Relaxed crystal structures

TcOs (P-6m2), relaxed in r2SCAN:
{"group": "P-6m2", "cell": {"a": 2.737, "c": 4.339}, "sites": [["Tc", "1a", 0, 0, 0], ["Os", "1d", "1/3", "2/3", 0.5]]}

LiTc (P-6m2), relaxed in r2SCAN:
{"group": "P-6m2", "cell": {"a": 2.61, "c": 4.773}, "sites": [["Tc", "1a", 0, 0, 0], ["Li", "1d", "1/3", "2/3", 0.5]]}

LiTc (P-6m2), no spin, relaxed in r2SCAN:
{"group": "P-6m2", "cell": {"a": 2.732, "c": 14.223}, "sites": [["Tc", "1a", 0, 0, 0], ["Tc", "2h", "1/3", "2/3", 0.1507], ["Li", "2g", 0, 0, 0.3163], ["Li", "1d", "1/3", "2/3", 0.5]]}

CsTc3Sb5 (P6/mmm), relaxed in r2SCAN:
{"group": "P6/mmm", "cell": {"a": 5.684, "c": 9.515}, "sites": [["Cs", "1a", 0, 0, 0], ["Tc", "3g", 0.5, 0, 0.5], ["Sb", "1b", 0, 0, 0.5], ["Sb", "4h", "1/3", "2/3", 0.2689]]}

LiTcIr2 (P-6m2), relaxed in r2SCAN:
{"group": "P-6m2", "cell": {"a": 2.719, "c": 8.727}, "sites": [["Tc", "1a", 0, 0, 0], ["Ir", "2h", "1/3", "2/3", 0.2424], ["Li", "1b", 0, 0, 0.5]]}

LiTcIr2 (P-6m2), relaxed in r2SCAN:
{"group": "P-6m2", "cell": {"a": 2.706, "c": 26.216}, "sites": [["Tc", "1a", 0, 0, 0], ["Ir", "2h", "1/3", "2/3", 0.0842], ["Tc", "2g", 0, 0, 0.167], ["Ir", "2h", "1/3", "2/3", 0.2481], ["Li", "2g", 0, 0, 0.3358], ["Ir", "2h", "1/3", "2/3", 0.4172], ["Li", "1b", 0, 0, 0.5]]}

LiTcPt2 (P-6m2), relaxed in r2SCAN:
{"group": "P-6m2", "cell": {"a": 2.731, "c": 8.864}, "sites": [["Tc", "1a", 0, 0, 0], ["Pt", "2h", "1/3", "2/3", 0.2522], ["Li", "1b", 0, 0, 0.5]]}

TcPt (P-6m2), relaxed in r2SCAN:
{"group": "P-6m2", "cell": {"a": 2.751, "c": 4.458}, "sites": [["Tc", "1a", 0, 0, 0], ["Pt", "1d", "1/3", "2/3", 0.5]]}

Li3Tc3Ir4Pd2 (P-6m2), relaxed in r2SCAN:
{"group": "P-6m2", "cell": {"a": 2.733, "c": 25.779}, "sites": [["Tc", "1a", 0, 0, 0], ["Ir", "2h", "1/3", "2/3", 0.0851], ["Tc", "2g", 0, 0, 0.1688], ["Ir", "2h", "1/3", "2/3", 0.2509], ["Li", "2g", 0, 0, 0.3375], ["Pd", "2h", "1/3", "2/3", 0.4194], ["Li", "1b", 0, 0, 0.5]]}

LaTc3Si2 (P6/mmm), relaxed in r2SCAN:
{"group": "P6/mmm", "cell": {"a": 5.581, "c": 3.85}, "sites": [["La", "1a", 0, 0, 0], ["Si", "2c", "1/3", "2/3", 0], ["Tc", "3g", 0.5, 0, 0.5]]}

Li3Tc3Ir4Ag2 (P-6m2), relaxed in r2SCAN:
{"group": "P-6m2", "cell": {"a": 2.75, "c": 26.541}, "sites": [["Tc", "1a", 0, 0, 0], ["Ir", "2h", "1/3", "2/3", 0.0823], ["Tc", "2g", 0, 0, 0.1633], ["Ir", "2h", "1/3", "2/3", 0.243], ["Li", "2g", 0, 0, 0.3247], ["Ag", "2h", "1/3", "2/3", 0.414], ["Li", "1b", 0, 0, 0.5]]}
